Relaxed structures: amorphous SiO2/HfO2 with an oxide layer of 75% Ag and 25% Li

Each slab has the added oxide between SiO2 below and HfO2 above. Learned potentials melted, quenched and relaxed it. DFT then relaxed only its middle, for up to 12 steps.

A slab (Ag6Hf24Li2O100Si24), relaxed in r2SCAN:
156
Lattice="10.5 0 0 0 10.5 0 0 0 28" pbc="T T F"
O 8.869 8.301 5.098
O 10.175 5.834 5.22
O 6.502 7.397 5.346
O 6.655 10.052 5.348
O 0.759 0.532 5.356
O 0.396 3.266 5.401
O 6.299 2.237 5.485
O 8.28 4 5.5
O 0.887 8.255 5.66
Si 7.415 8.677 5.743
Si 10.03 7.358 5.786
Si 9.808 4.388 5.894
O 5.803 4.938 5.898
Si 6.811 3.659 6.091
Si 0.844 1.93 6.206
Si 6.358 0.833 6.33
Si 0.954 9.727 6.342
Si 6.037 6.415 6.541
O 2.39 1.992 6.769
O 4.859 0.7 7.046
O 2.43 9.941 7.01
O 7.738 0.859 7.228
O 4.779 7.23 7.183
O 9.678 7.114 7.349
O 10.222 1.77 7.406
O 7.6 8.695 7.385
O 10.159 9.803 7.364
Si 3.263 0.778 7.48
O 9.866 4.404 7.509
O 6.827 3.411 7.688
O 7.197 6.24 7.699
Si 9.21 0.554 7.875
Si 8.287 7.394 8.118
O 2.878 5.903 8.25
O 4.265 3.652 8.507
Si 3.914 7.117 8.526
O 1.635 3.711 8.773
Si 5.831 3.394 8.935
Si 0.086 4.194 8.918
Si 2.994 4.49 9.026
O 3.067 0.93 9.09
O 3.062 8.348 9.133
O 8.933 0.358 9.45
O 5.825 1.932 9.592
O 0.099 5.601 9.671
O 8.668 7.373 9.674
O 4.894 6.667 9.753
O 9.949 3.056 9.874
O 6.403 4.428 10.048
O 0.759 7.932 10.448
Si 10.023 6.895 10.46
Si 2.296 8.347 10.588
Si 2.771 0.841 10.677
O 3.26 4.803 10.65
Si 8.562 0.165 11.058
Si 4.171 6.122 11.102
O 2.32 9.86 11.131
Si 5.741 1.558 11.164
O 1.603 1.917 11.167
Si 0.018 2.465 11.279
O 6.972 0.565 11.371
O 4.188 1.102 11.459
O 3.148 7.304 11.57
O 8.842 9.231 11.613
Si 6.406 4.39 11.673
O 9.518 1.32 11.772
O 9.735 6.342 11.944
O 5.827 2.924 12.075
O 5.297 5.549 12.131
O 10.458 3.734 12.321
O 7.87 4.573 12.264
Si 9.399 4.949 12.705
Ag 3.219 3.478 12.813
Ag 7.695 8.457 13.199
O 7.267 0.245 14.295
O 9.467 5.218 14.269
O 6.89 7.033 14.685
Ag 1.098 2.512 14.949
O 3.219 2.893 14.914
Ag 4.835 7.06 14.946
O 6.345 2.897 15.167
Ag 2.558 5.207 15.155
Ag 5.66 9.724 15.178
O 9.79 8.022 15.277
Hf 8.537 6.496 15.482
O 2.84 7.412 15.481
Hf 7.682 1.516 15.613
O 9.524 2.447 15.589
Hf 4.727 2.801 16.236
O 4.538 4.584 16.947
O 8.357 4.988 16.89
O 1.2 9.993 16.91
O 8.473 10.408 16.878
O 1.053 4.773 17.026
Hf 9.868 8.891 16.974
Hf 2.663 8.43 17.099
O 4.47 9.438 17.056
Hf 9.868 3.555 17.25
O 6.187 1.336 17.339
O 8.47 7.528 17.53
O 3.572 1.822 17.728
Li 6.553 8.522 17.745
Li 2.357 3.311 17.896
O 0.769 7.652 17.873
O 0.774 2.33 18.121
O 8.49 2.494 18.233
O 6.128 6.907 18.367
O 3.146 6.971 18.375
Hf 4.667 0.343 18.47
Hf 1.177 0.544 18.637
Hf 4.665 5.603 18.641
Hf 8.001 0.698 18.654
Hf 1.278 5.875 18.654
Hf 7.862 5.862 18.651
O 9.874 4.943 19.097
O 2.863 9.936 19.11
O 9.872 10.142 19.058
O 6.4 4.538 19.2
O 2.831 4.581 19.212
O 6.428 9.935 19.154
O 1.123 0.617 20.788
O 4.627 0.612 20.788
O 8.131 0.616 20.792
O 1.127 5.868 20.8
O 4.629 5.863 20.797
O 8.134 5.865 20.796
O 1.13 3.34 20.996
O 4.626 3.336 20.986
O 8.132 3.339 20.991
O 1.131 8.588 20.988
O 4.632 8.585 20.982
O 8.135 8.588 20.986
Hf 2.879 4.454 21.284
Hf 6.379 4.454 21.277
Hf 9.881 4.457 21.285
Hf 2.881 9.703 21.268
Hf 6.383 9.703 21.271
Hf 9.882 9.707 21.274
Hf 1.128 1.865 22.378
Hf 4.627 1.865 22.373
Hf 8.129 1.868 22.378
Hf 1.131 7.121 22.383
Hf 4.632 7.119 22.378
Hf 8.133 7.119 22.379
O 2.877 0.572 22.739
O 6.378 0.572 22.744
O 9.879 0.575 22.749
O 6.384 5.823 22.749
O 2.881 3.014 22.811
O 6.375 3.014 22.801
O 9.878 3.016 22.81
O 2.881 5.826 22.754
O 9.88 5.827 22.758
O 2.884 8.268 22.802
O 6.382 8.266 22.8
O 9.882 8.27 22.806

A slab (Ag6Hf24Li2O100Si24), relaxed in r2SCAN:
156
Lattice="10.5 0 0 0 10.5 0 0 0 28" pbc="T T F"
O 4.819 0.511 5.197
O 5.513 8.206 5.349
O 2.461 5.691 5.361
O 10.147 10.12 5.437
O 2.208 0.648 5.525
O 5.112 5.533 5.538
O 7.657 6.452 5.502
O 1.726 8.403 5.464
O 7.354 10.024 5.465
O 3.628 3.132 5.551
O 10.402 6.494 5.731
Si 5.764 9.775 5.793
Si 3.611 1.467 5.874
Si 6.106 6.777 5.941
Si 1.202 9.896 5.944
Si 3.704 4.766 5.964
Si 1.471 6.856 5.999
Si 8.765 9.824 6.282
Si 8.962 6.721 6.473
O 8.879 8.307 6.878
O 5.441 9.821 7.4
O 8.666 0.412 7.472
O 3.866 1.414 7.474
O 6.324 6.992 7.547
O 1.096 9.805 7.548
O 8.414 3.063 7.619
O 3.632 4.993 7.584
O 1.766 6.825 7.608
O 8.94 5.704 7.753
Si 5.03 0.634 8.291
O 6.371 1.542 8.341
Si 7.987 1.631 8.269
Si 3.048 6.274 8.429
Si 8.961 4.293 8.549
O 4.09 7.516 8.628
O 0.04 3.918 8.91
Si 5.652 7.295 8.936
O 0.819 1.364 9.077
Si 0.818 10.226 9.118
O 6.403 8.54 9.597
O 4.427 0.913 9.785
O 8.616 1.605 9.752
Si 0.962 2.811 9.776
O 7.947 4.325 9.841
O 2.625 5.771 9.883
O 9.954 9.686 9.902
O 5.725 6.077 9.996
O 2.104 9.706 9.956
O 2.584 2.915 10.217
O 5.455 3.215 10.553
Si 4.094 2.262 10.653
Si 6.926 3.801 11.021
O 4.524 9.26 11.109
Si 9.136 1.966 11.232
O 0.067 2.779 11.182
Si 6.111 8.925 11.156
Si 2.905 9.247 11.288
Si 9.041 9.701 11.323
O 7.354 9.948 11.368
Si 2.663 6.146 11.467
Si 5.647 6.151 11.632
O 2.435 7.749 11.635
O 7.855 2.738 11.883
O 9.454 0.624 12.042
O 6.67 4.988 12.1
O 4.142 5.81 12.064
O 6.206 7.594 12.097
O 4 1.85 12.22
O 1.509 5.33 12.178
O 9.28 8.441 12.227
Ag 10.46 6.766 12.325
O 2.532 10.253 12.508
Li 1.378 3.564 12.636
Si 3.659 0.642 13.303
O 4.916 10.158 13.623
Ag 6.59 1.486 13.667
Ag 8.608 5.882 14.24
O 0.949 3.414 14.349
Ag 9.272 8.673 14.604
O 3.188 1.319 14.701
O 0.206 0.544 14.862
O 8.554 3.679 14.896
Ag 0.843 5.384 14.868
O 5.975 3.015 15.08
O 4.089 6.995 15.084
O 6.85 8.136 15.055
Hf 10.1 2.362 15.228
O 0.577 7.35 15.296
Hf 4.938 8.851 15.308
O 2.911 9.254 15.943
O 5.494 0.155 16.209
Hf 1.779 0.467 16.235
Hf 4.48 2.209 16.302
Hf 7.275 3.797 16.475
O 3.815 4.108 16.486
O 8.738 5.872 16.704
Hf 4.322 6.031 16.722
O 8.571 1.985 16.838
Hf 1.602 7.885 16.82
O 6.269 5.539 16.854
Hf 7.297 7.396 16.877
O 0.589 2.175 16.964
O 8.358 9.328 16.977
Hf 7.136 0.588 17.205
O 5.395 8.027 17.292
O 3.106 1.317 17.42
Ag 1.895 4.234 17.39
O 0.803 9.622 17.415
O 6.089 2.39 17.532
O 2.881 6.769 17.869
O 0.187 7.361 18.401
Hf 9.716 2.418 18.551
O 8.168 3.94 18.597
Hf 9.448 5.712 18.557
Hf 9.599 9.156 18.563
O 0.268 4.165 18.784
O 8.028 7.394 18.861
O 7.041 0.157 19.019
O 9.952 0.525 18.999
Li 5.113 9.282 18.961
O 3.606 2.163 20.532
O 3.601 5.662 20.532
O 8.854 5.667 20.549
O 3.607 9.176 20.533
O 8.859 2.164 20.55
O 8.863 9.173 20.55
O 1.076 2.164 20.737
O 6.333 2.166 20.742
O 1.074 5.663 20.733
O 6.328 5.668 20.736
O 1.079 9.165 20.738
O 6.334 9.168 20.741
Hf 2.194 0.416 21.019
Hf 7.448 0.417 21.036
Hf 2.19 3.914 21.016
Hf 7.444 3.916 21.032
Hf 2.188 7.414 21.015
Hf 7.443 7.417 21.033
Hf 4.853 2.165 22.123
Hf 10.11 2.161 22.133
Hf 4.852 5.665 22.12
Hf 10.108 5.662 22.132
Hf 4.856 9.169 22.121
Hf 10.113 9.164 22.133
O 3.562 0.42 22.494
O 8.817 0.416 22.512
O 3.559 3.917 22.489
O 8.812 3.915 22.506
O 0.756 7.41 22.548
O 3.559 7.418 22.484
O 8.813 7.416 22.506
O 0.76 0.413 22.553
O 6.003 0.416 22.555
O 0.755 3.913 22.551
O 5.999 3.918 22.55
O 5.998 7.416 22.552

A slab (Ag6Hf24Li2O100Si24), relaxed in r2SCAN:
156
Lattice="10.5 0 0 0 10.5 0 0 0 28" pbc="T T F"
O 3.032 5.545 5.091
O 1.016 7.548 5.125
O 3.666 2.724 5.167
O 10.329 9.98 5.316
O 8.821 7.913 5.392
O 6.169 8.656 5.516
O 4.324 0.111 5.552
O 1.853 0.997 5.699
O 9.912 2.078 5.812
O 6.963 6.157 5.756
Si 2.386 6.914 5.773
O 3.54 8.05 5.753
Si 10.304 8.427 5.794
Si 3.625 4.202 5.857
Si 3.38 1.358 6.019
Si 0.332 0.782 6.134
Si 7.364 7.682 6.059
Si 4.714 9.126 6.097
O 7.902 3.769 6.244
O 5.187 4.408 6.224
O 10.488 4.592 6.536
Si 6.7 4.818 6.601
Si 9.413 3.357 6.679
O 2.556 3.998 7.08
O 1.871 6.428 7.256
O 10.494 8.426 7.424
Si 1.29 4.928 7.492
O 3.558 1.579 7.626
O 0.295 0.471 7.738
O 7.48 7.823 7.659
O 4.841 9.188 7.698
O 9.469 2.91 8.24
O 6.757 5.049 8.213
Si 10.331 9.633 8.513
O 4.723 3.605 8.84
Li 3.362 7.464 8.92
Si 4.163 2.117 9.021
O 0.889 4.52 9.04
O 8.824 9.582 9.075
O 4.248 5.979 9.203
Si 7.661 8.427 9.16
Si 4.959 9.784 9.214
Si 5.526 5.029 9.289
O 5.115 0.882 9.453
Si 10.235 3.367 9.581
O 6.321 9.141 9.725
O 0.92 9.295 9.663
Li 3.008 4.55 9.805
O 3.55 9.238 9.838
O 3.04 2.427 10.137
O 7.976 7.214 10.131
O 0.523 2.096 10.186
O 9.16 3.845 10.646
O 6.311 5.194 10.688
Si 2.132 9.351 10.751
Si 1.846 1.873 11.102
O 2.103 0.323 11.42
Si 7.186 6.448 11.375
O 2.156 8.138 11.766
Si 8.807 4.232 12.211
O 8.486 5.817 12.156
O 6.293 7.398 12.233
Ag 4.212 7.612 12.345
O 1.858 2.827 12.376
O 7.497 3.513 12.832
O 10.2 4.026 13.035
Si 0.812 2.974 13.665
Ag 0.927 8.082 13.761
O 0.199 1.497 13.876
O 6.527 5.551 14.322
Si 6.988 3.971 14.397
Ag 3.51 9.103 14.533
Ag 7.343 0.944 14.771
Ag 9.901 5.785 14.85
O 5.756 3.089 14.924
O 1.575 3.623 14.9
O 5.413 8.116 14.88
Si 6.649 7.036 14.992
O 8.195 7.58 14.969
O 1.372 9.847 15.031
Ag 2.449 5.829 15.089
Si 0.136 0.433 15.164
O 8.422 3.759 15.159
O 9.197 10.191 15.172
O 0.292 1.478 16.444
O 0.328 7.017 16.465
O 6.477 6.87 16.637
O 3.459 1.928 16.748
O 3.396 7.158 16.733
Hf 8.718 8.583 16.726
O 3.467 4.444 16.833
O 6.995 1.866 16.854
O 6.916 9.541 16.901
O 3.485 9.669 16.922
Hf 5.188 3.103 17.041
O 10.427 4.234 17.01
Hf 1.788 3.154 17.056
O 6.876 4.39 17.09
Hf 8.567 3.284 17.18
Hf 1.751 8.437 17.231
Hf 5.131 8.412 17.176
O 10.478 9.443 17.2
O 8.699 6.987 18.076
Hf 10.462 5.822 18.306
Hf 6.987 0.519 18.388
Hf 10.478 0.544 18.439
Hf 3.471 0.641 18.369
Hf 3.452 5.796 18.393
Hf 6.894 5.86 18.408
O 8.868 1.761 18.494
O 5.218 1.746 18.58
O 1.667 1.774 18.572
O 1.663 7.014 18.652
O 5.144 7.053 18.685
O 1.745 4.473 18.768
O 5.12 4.481 18.816
O 5.225 9.745 18.819
O 8.65 9.752 18.823
O 8.677 4.565 18.854
O 1.791 9.74 18.855
O 3.453 0.4 20.502
O 6.955 0.394 20.511
O 10.445 0.398 20.507
O 3.451 5.645 20.503
O 6.947 5.644 20.507
O 10.442 5.645 20.507
O 3.449 3.124 20.696
O 6.946 3.117 20.696
O 10.446 3.121 20.696
O 3.454 8.375 20.687
O 6.956 8.37 20.698
O 10.45 8.373 20.699
Hf 1.696 4.241 20.989
Hf 5.2 4.241 20.99
Hf 8.695 4.24 20.989
Hf 1.703 9.492 20.985
Hf 5.207 9.493 20.985
Hf 8.703 9.493 20.996
Hf 3.45 1.658 22.085
Hf 6.948 1.656 22.092
Hf 10.448 1.657 22.088
Hf 3.45 6.91 22.08
Hf 6.949 6.905 22.089
Hf 10.447 6.907 22.088
O 1.704 0.368 22.453
O 5.2 0.369 22.455
O 8.703 0.368 22.468
O 1.697 2.809 22.516
O 5.198 2.81 22.52
O 8.697 2.808 22.516
O 1.698 5.621 22.453
O 5.2 5.619 22.459
O 8.697 5.616 22.459
O 1.703 8.06 22.51
O 5.198 8.06 22.511
O 8.7 8.058 22.524

A slab (Ag6Hf24Li2O100Si24), relaxed in r2SCAN:
156
Lattice="10.5 0 0 0 10.5 0 0 0 28" pbc="T T F"
O 9.397 2.346 5.134
O 8.346 4.826 5.141
O 0.727 4.237 5.168
Si 9.644 3.925 5.536
O 1.41 1.772 5.604
O 10.32 10.194 5.625
O 6.551 6.678 5.748
O 3.377 3.662 5.812
Si 10.37 1.303 5.92
Si 1.814 3.294 6.014
O 2.364 9.515 6.129
Si 7.235 5.285 6.258
O 6.019 4.172 6.403
O 4.699 8.564 6.353
Si 0.819 9.331 6.58
O 4.219 6.012 6.673
Si 5.361 7.169 6.74
Si 4.443 4.417 6.795
O 0.429 7.787 6.908
O 9.6 4.135 7.123
Si 3.451 9.07 7.257
O 9.992 1.498 7.502
O 1.483 3.366 7.612
O 6.651 0.492 7.764
O 7.773 5.666 7.767
O 8.048 8.584 8.016
O 2.749 7.837 8.095
O 0.869 9.965 8.08
Si 0.24 4.218 8.242
O 4.112 3.984 8.32
Si 1.226 7.245 8.257
O 5.928 7.349 8.268
O 4.053 10.207 8.26
O 0.948 5.666 8.353
Si 7.528 7.091 8.531
Si 7.584 9.981 8.69
Si 5.383 0.438 8.847
Si 10.428 0.563 8.755
O 8.944 0.091 9.333
O 0.36 7.841 9.52
O 5.026 1.851 9.557
Si 4.054 3.179 9.698
O 0.105 3.584 9.762
O 6.337 9.949 9.828
O 8.308 6.848 9.907
O 2.59 2.623 9.979
O 0.561 1.094 10.106
O 3.185 6.651 10.248
Si 1.113 2.554 10.575
Si 9.734 7.32 10.611
O 4.364 4.218 10.932
O 10.391 6.024 11.326
Ag 2.401 8.52 11.284
Li 9.457 0.023 11.411
Si 3.627 5.715 11.412
O 9.324 8.542 11.551
O 1.229 2.418 12.191
Ag 6.665 9.658 12.214
O 4.88 6.319 12.298
O 2.322 5.351 12.359
Si 0.881 6.104 12.647
O 0.699 10.392 12.613
Ag 5.154 3.439 12.842
O 0.978 7.684 12.986
O 4.467 8.874 13.012
O 3.181 0.645 13.104
Si 1.593 1.104 13.177
O 8.502 10.403 13.151
Si 4.99 7.366 13.524
Hf 9.949 9.06 13.542
O 0.075 5.36 13.83
O 6.536 7.505 14.02
Ag 7.085 1.26 14.083
Si 3.814 9.985 14.092
O 1.307 1.404 14.74
O 5.795 2.953 14.709
Ag 7.635 3.895 14.684
O 4.058 6.932 14.703
O 9.001 7.283 14.681
Ag 10.448 3.09 14.871
O 2.631 9.351 15.034
O 5.01 10.407 15.07
Si 10.184 6.17 15.32
Si 7.503 7.72 15.33
O 10.29 9.57 15.426
O 1.204 6.683 15.534
O 9.274 4.791 15.712
O 7.571 9.253 15.784
Hf 2.893 7.421 16.209
Li 5.189 3.999 16.27
Hf 1.242 10.424 16.371
O 7.034 6.796 16.609
O 3.372 5.604 16.876
O 6.646 1.149 17.023
O 10.123 1.148 17.035
O 9.816 6.666 17.024
O 3.191 0.634 17.062
Hf 5.101 10.224 17.101
O 4.57 8.299 17.311
Hf 8.386 10.369 17.322
O 6.781 3.962 17.518
Hf 8.348 5.19 17.528
O 1.56 8.656 17.472
O 6.702 9.369 18.266
O 1.737 3.349 18.37
O 4.438 3.352 18.436
O 9.443 9.199 18.41
O 9.44 3.985 18.525
Hf 6.271 7.464 18.546
Hf 0.132 7.659 18.511
Hf 6.455 2.355 18.608
Hf 3.116 4.995 18.637
Hf 3.078 1.83 18.664
Hf 10.334 2.3 18.691
O 8.341 1.323 19.022
O 4.93 0.888 19.055
O 1.465 6.167 19.139
O 8.056 6.448 19.079
O 1.333 0.896 19.161
O 4.829 6.144 19.171
O 3.107 2.256 20.773
O 6.608 2.257 20.774
O 10.101 2.26 20.775
O 3.107 7.507 20.785
O 6.608 7.509 20.787
O 10.1 7.511 20.788
O 3.11 4.982 20.977
O 6.611 4.983 20.979
O 10.11 4.984 20.981
O 3.109 10.229 20.971
O 6.61 10.229 20.974
O 10.108 10.231 20.974
Hf 1.359 0.845 21.256
Hf 4.861 0.844 21.257
Hf 8.358 0.847 21.259
Hf 1.359 6.097 21.271
Hf 4.861 6.096 21.27
Hf 8.359 6.1 21.274
Hf 3.11 3.507 22.359
Hf 6.61 3.506 22.362
Hf 10.109 3.508 22.363
Hf 3.109 8.763 22.366
Hf 6.609 8.762 22.368
Hf 10.108 8.764 22.369
O 1.358 2.214 22.727
O 4.859 2.213 22.729
O 8.357 2.215 22.734
O 1.356 7.468 22.741
O 4.858 7.467 22.742
O 8.356 7.468 22.749
O 1.363 4.655 22.793
O 4.859 4.654 22.792
O 8.361 4.655 22.794
O 1.36 9.91 22.788
O 4.858 9.909 22.788
O 8.359 9.911 22.791

A slab (Ag6Hf24Li2O100Si24), relaxed in r2SCAN:
156
Lattice="10.5 0 0 0 10.5 0 0 0 28" pbc="T T F"
O 6.332 1.3 5.031
O 9.19 0.723 5.052
O 3.861 0.31 5.195
O 1.359 10.039 5.278
O 3.289 8.157 5.458
O 3.444 5.372 5.611
Si 7.74 1.018 5.806
Si 2.856 9.693 5.841
Si 10.483 0.13 5.923
Si 4.929 1.329 5.885
O 4.402 2.863 5.965
Si 3.821 6.833 6.238
O 5.456 6.79 6.255
O 7.414 4.981 6.524
O 1.947 3.514 6.61
Si 3.469 4.04 6.561
O 8.003 7.577 6.621
O 7.447 10.14 6.588
O 0.426 1.409 6.793
O 7.867 2.301 6.792
O 9.841 3.925 6.759
O 9.927 9.384 6.797
Si 6.879 6.454 6.949
Si 0.567 2.962 7.185
Si 8.284 3.799 7.22
Si 8.409 9.022 7.226
O 5.157 0.792 7.419
O 3.045 9.826 7.471
O 3.082 6.84 7.716
O 3.98 4.497 8.066
O 5.314 8.679 8.239
Si 4.472 10.071 8.244
O 6.716 6.516 8.569
O 0.556 2.949 8.803
O 8.104 3.951 8.812
O 8.279 9.181 8.818
Si 3.395 5.785 8.919
Si 5.699 7.53 9.319
O 2.287 1.333 9.759
O 4.495 6.612 9.848
O 4.362 10.362 9.825
O 2.215 5.358 9.881
Si 0.936 2.14 10.143
Si 7.93 3.824 10.374
Si 8.017 8.848 10.369
O 10.319 1.012 10.59
O 6.457 8.312 10.557
Si 3.387 0.747 10.78
O 8.093 2.287 10.78
O 6.461 4.294 10.891
O 8.906 7.601 10.911
O 8.993 4.881 11.092
O 8.17 10.167 11.277
Ag 1.716 6.654 11.418
Si 8.955 1.104 11.462
O 4.219 1.872 11.543
O 1.185 3.033 11.453
Ag 3.239 4.107 11.712
O 2.598 10.224 11.802
Si 8.745 6.296 11.865
Li 5.617 8.979 12.282
Si 6.414 4.742 12.452
O 7.267 6.167 12.532
O 3.91 8.171 12.778
O 4.931 5.184 12.89
O 1.212 8.231 12.904
O 9.108 1.459 13.024
O 9.865 6.446 13.039
Si 2.63 9.123 13.008
Ag 0.614 4.424 13.095
Ag 1.374 1.676 13.254
O 7.146 3.626 13.352
Ag 4.27 1.881 13.584
Si 10.471 7.73 13.931
O 6.241 8.46 14.05
Hf 4.954 6.828 14.105
O 9.303 8.798 14.141
O 2.578 9.866 14.419
Hf 8.209 2.492 14.559
O 10.013 3.436 14.915
O 7.339 0.731 15.094
O 3.318 6.473 15.052
Hf 7.607 9.172 15.229
O 0.618 7.105 15.252
O 6.17 5.987 15.424
O 1.24 1.429 15.473
O 4.233 1.491 15.602
Si 0.238 2.543 16.073
O 6.884 3.149 16.095
Hf 2.762 0.204 16.259
Hf 2.236 7.338 16.401
O 3.72 8.765 16.517
Hf 5.943 1.211 16.635
O 9.384 1.883 16.748
O 8.334 8.134 16.757
O 6.239 9.716 16.785
Hf 6.455 4.92 16.986
O 1.299 9.197 16.956
O 1.091 3.389 17.178
O 4.289 0.466 17.881
O 2.374 6.055 17.952
O 5.079 6.773 17.962
O 7.936 5.614 18.102
O 1.631 1.035 18.205
O 5.043 4.137 18.202
Hf 4.839 8.993 18.17
O 6.789 1.689 18.428
Si 1.352 2.604 18.612
Hf 8.214 7.525 18.558
Hf 8.743 1.599 18.67
Hf 0.982 9.611 18.808
Ag 0.31 5.655 18.914
Li 4.401 2.042 18.974
Hf 4.001 5.594 18.977
O 9.659 10.491 18.973
O 10.279 2.918 19.231
O 10.098 8.022 19.204
O 2.927 8.727 19.237
O 2.705 3.253 19.258
O 6.559 8.475 19.262
O 1.199 1.708 20.884
O 4.696 1.709 20.886
O 8.198 1.709 20.885
O 1.2 6.959 20.888
O 4.697 6.958 20.889
O 8.195 6.96 20.889
O 1.196 4.23 21.077
O 4.697 4.231 21.082
O 8.197 4.231 21.08
O 1.197 9.48 21.08
O 4.7 9.483 21.078
O 8.196 9.48 21.083
Hf 2.946 3.113 21.37
Hf 6.447 3.114 21.37
Hf 9.947 3.113 21.369
Hf 2.948 8.363 21.373
Hf 6.446 8.362 21.375
Hf 9.947 8.363 21.374
Hf 1.198 0.448 22.466
Hf 4.699 0.448 22.467
Hf 8.198 0.446 22.468
Hf 1.197 5.696 22.468
Hf 4.696 5.697 22.471
Hf 8.197 5.697 22.468
O 2.946 1.737 22.842
O 6.448 1.731 22.837
O 9.947 1.733 22.838
O 2.947 6.987 22.845
O 6.444 6.982 22.845
O 9.947 6.984 22.843
O 2.944 4.545 22.896
O 6.448 4.542 22.899
O 9.947 4.543 22.897
O 2.948 9.797 22.895
O 6.446 9.791 22.904
O 9.948 9.793 22.9

A slab (Ag6Hf24Li2O100Si24), relaxed in r2SCAN:
156
Lattice="10.5 0 0 0 10.5 0 0 0 28" pbc="T T F"
O 3.067 4.83 5.139
O 4.667 7.1 5.207
O 5.625 4.54 5.259
O 2.52 8.545 5.334
O 5.421 1.825 5.52
O 1.335 2.779 5.548
O 0.708 10.421 5.591
Si 4.436 5.567 5.653
O 0.04 7.7 5.669
O 4.965 9.688 5.652
O 9.241 5.176 5.779
Si 4.02 8.399 5.943
O 3.071 0.876 6.04
O 7.597 3.036 6.018
Si 5.995 3.208 6.124
Si 1.106 8.886 6.051
Si 1.522 1.25 6.154
Si 2.011 4.146 6.181
Si 4.64 0.647 6.285
Si 10.241 6.297 6.447
O 1.077 5.396 6.635
Si 8.636 4.002 6.749
O 4.352 5.691 7.274
O 9.753 3.099 7.49
O 2.792 3.655 7.534
O 5.402 3.393 7.648
O 3.855 8.33 7.573
O 1.115 1.322 7.699
O 1.316 8.785 7.678
O 5.012 0.699 7.869
O 7.817 4.798 7.905
O 9.558 6.74 7.866
Si 4.153 4.334 8.133
Si 10.461 2.067 8.508
Si 2.661 8.774 8.595
Si 8.626 5.834 8.835
O 9.409 0.917 8.946
O 2.948 10.242 9.203
Si 4.144 0.832 9.26
O 7.753 7.097 9.448
O 3.354 2.238 9.601
O 4.574 4.763 9.622
O 0.669 2.757 9.767
O 2.795 7.806 9.894
O 5.465 8.268 9.938
O 9.07 4.888 10.11
O 7.763 9.792 10.234
Si 7.089 8.276 10.319
Si 8.734 0.702 10.425
O 5.104 0.538 10.54
Si 2.089 2.882 10.465
O 8.213 2.266 10.74
O 2.334 4.489 10.709
Si 4.163 7.874 10.808
Si 3.877 4.912 11.053
Si 8.763 3.752 11.336
O 9.809 0.453 11.57
O 4.125 6.431 11.58
O 6.978 7.697 11.845
O 2.206 2.203 11.937
O 3.988 9.096 11.934
Ag 0.289 9.153 11.9
Si 4.966 10.476 12.061
O 4.343 3.816 12.162
O 10.087 3.56 12.255
O 7.571 4.259 12.32
O 6.305 10 12.799
Si 3.515 2.557 12.852
O 4.356 1.176 12.952
Li 10.098 1.698 13.005
Si 7.058 8.575 13.21
Ag 0.926 4.857 13.339
Ag 2.421 8.155 13.306
O 8.643 8.812 13.408
Ag 10.065 7.146 13.466
O 3.138 3.14 14.292
Hf 7.589 4.377 14.298
Li 4.003 4.967 14.295
O 2.381 6.146 14.397
O 6.313 7.981 14.527
O 8.847 5.774 14.592
O 10.371 0.678 14.667
O 5.816 5.253 14.712
O 8.538 2.753 15.037
O 2.482 0.521 15.143
O 1.231 8.688 15.242
Ag 8.54 9.496 15.384
Si 1.062 10.335 15.392
O 5.485 2.288 15.773
Hf 3.544 2.021 15.975
Hf 6.012 6.713 16.111
Hf 2.245 6.966 16.235
Hf 9.425 1.744 16.444
Ag 9.257 6.915 16.407
O 7.341 5.425 16.831
O 4.114 6.173 16.802
O 0.508 0.13 16.926
O 7.836 0.217 16.964
O 0.865 5.863 16.954
O 4.343 0.516 17.185
O 0.228 2.955 17.268
O 3.076 3.363 17.346
Hf 6.239 1.548 17.441
O 6.204 8.281 17.618
O 8.025 2.617 17.725
O 2.516 8.415 17.734
O 9.486 8.26 18.122
Hf 0.688 4.476 18.378
O 5.682 3.154 18.5
Hf 7.505 4.382 18.512
Hf 4.193 4.617 18.454
Hf 7.752 9.315 18.484
Hf 4.029 9.598 18.485
Hf 0.58 9.495 18.559
O 6.02 0.1 19.016
O 9.396 5.159 18.966
O 2.4 0.075 19.078
O 9.467 0.129 19.073
O 2.432 5.37 19.071
O 5.897 5.605 19.054
O 7.672 9.466 20.65
O 0.674 4.217 20.653
O 4.171 4.215 20.655
O 7.671 4.216 20.653
O 0.672 9.467 20.651
O 4.171 9.465 20.652
O 0.674 1.494 20.846
O 4.173 1.493 20.847
O 7.672 1.492 20.846
O 0.673 6.743 20.847
O 4.173 6.742 20.85
O 7.674 6.742 20.846
Hf 2.422 0.38 21.136
Hf 5.922 0.38 21.135
Hf 9.423 0.38 21.135
Hf 2.422 5.629 21.138
Hf 5.922 5.629 21.138
Hf 9.423 5.629 21.137
Hf 0.673 2.965 22.236
Hf 4.173 2.964 22.237
Hf 7.673 2.965 22.236
Hf 0.673 8.216 22.236
Hf 4.174 8.215 22.237
Hf 7.673 8.215 22.234
O 2.42 4.26 22.613
O 5.922 4.261 22.612
O 9.422 4.258 22.609
O 2.421 9.51 22.61
O 5.923 9.511 22.609
O 9.421 9.509 22.607
O 2.424 1.818 22.661
O 5.923 1.819 22.66
O 9.422 1.818 22.659
O 2.423 7.069 22.662
O 5.924 7.07 22.66
O 9.423 7.068 22.661
